Relaxed structures: I-42d ZnSnP2(110) on F-43m DyNiSb(110)

2 cells of ZnSnP2(110) on 3 of DyNiSb(110), with [1-10] along [1-1-2]; the film is strained by −3.2% and −3.4% in the plane and +2.4% along its normal. The learned potential PET-MAD placed the film on the substrate, for up to three pairs of terminations. DFT then relaxed up to 6 Å on each side of the interface, with the rest of the substrate held and the rest of the film rigid, and the same atoms of each slab alone.

The strained slab of I-42d ZnSnP2(110) alone (48 P, 24 Sn and 24 Zn atoms), relaxed in r2SCAN+rVV10:
96
Lattice="4.4503 6.2937 0 -8.9006 6.2937 0 0 0 36" pbc="T T F"
P -1.689 5.246 6.491
P -3.914 11.539 6.491
P -6.283 8.261 6.568
P 0.392 8.261 6.568
Zn 0.55 1.113 7.229
Sn -3.813 4.353 7.154
Sn 2.862 4.353 7.155
Zn -1.675 7.407 7.229
Zn -0.941 4.567 8.671
Zn -3.165 10.861 8.671
P -0.753 2.233 8.762
Sn -5.292 7.633 8.794
Sn 1.384 7.633 8.794
P -2.978 8.526 8.762
P -5.361 5.158 8.927
P 1.315 5.157 8.927
P -1.974 5.205 10.739
P -4.2 11.498 10.739
Sn 0.261 1.385 10.883
Zn -4.19 4.505 10.885
Zn 2.485 4.505 10.885
Sn -1.964 7.678 10.883
P -6.302 8.483 10.94
P 0.373 8.483 10.94
P -5.221 5.351 12.808
P 1.454 5.351 12.808
Sn -0.87 4.528 12.901
Zn -5.312 7.665 12.9
Zn 1.364 7.665 12.9
Sn -3.095 10.821 12.901
P -0.876 2.061 12.992
P -3.101 8.355 12.992
P -6.437 8.354 14.847
P 0.238 8.354 14.847
Zn 0.253 1.372 14.938
Sn -4.208 4.528 14.94
Sn 2.468 4.528 14.94
Zn -1.972 7.666 14.938
P -1.884 5.352 15.032
P -4.109 11.646 15.032
P -0.771 2.204 16.886
P -2.996 8.497 16.886
Zn -0.861 4.518 16.979
Sn -5.321 7.675 16.979
Sn 1.355 7.675 16.979
Zn -3.087 10.811 16.979
P -5.326 5.208 17.07
P 1.349 5.208 17.07
P -1.987 5.207 18.926
P -4.212 11.501 18.926
Sn 0.243 1.381 19.019
Zn -4.197 4.519 19.017
Zn 2.478 4.519 19.017
Sn -1.982 7.674 19.019
P -6.334 8.499 19.11
P 0.341 8.499 19.11
P -5.221 5.351 20.965
P 1.454 5.351 20.965
P -0.876 2.061 21.149
Sn -0.87 4.528 21.057
Zn -5.312 7.665 21.057
Zn 1.364 7.665 21.057
P -3.101 8.355 21.149
Sn -3.095 10.821 21.057
P -6.437 8.354 23.004
P 0.238 8.354 23.004
Zn 0.253 1.372 23.095
Sn -4.208 4.528 23.097
Sn 2.468 4.528 23.097
Zn -1.972 7.666 23.095
P -1.884 5.352 23.188
P -4.109 11.646 23.188
P -0.752 2.192 25.041
P -2.977 8.486 25.041
Zn -0.847 4.509 25.11
Sn -5.309 7.677 25.118
Sn 1.366 7.677 25.118
Zn -3.072 10.802 25.11
P -5.302 5.203 25.259
P 1.373 5.203 25.259
P -2.02 5.172 27.051
P -4.245 11.466 27.051
Sn 0.26 1.345 27.189
Sn -1.966 7.639 27.189
P -6.328 8.519 27.233
P 0.348 8.519 27.233
Zn -4.263 4.563 27.338
Zn 2.412 4.563 27.338
Sn -0.507 4.361 28.84
Zn -5.033 7.402 28.786
Zn 1.643 7.402 28.786
Sn -2.732 10.655 28.84
P -0.725 1.978 29.418
P -2.95 8.271 29.418
P -5.053 5.231 29.495
P 1.623 5.231 29.495
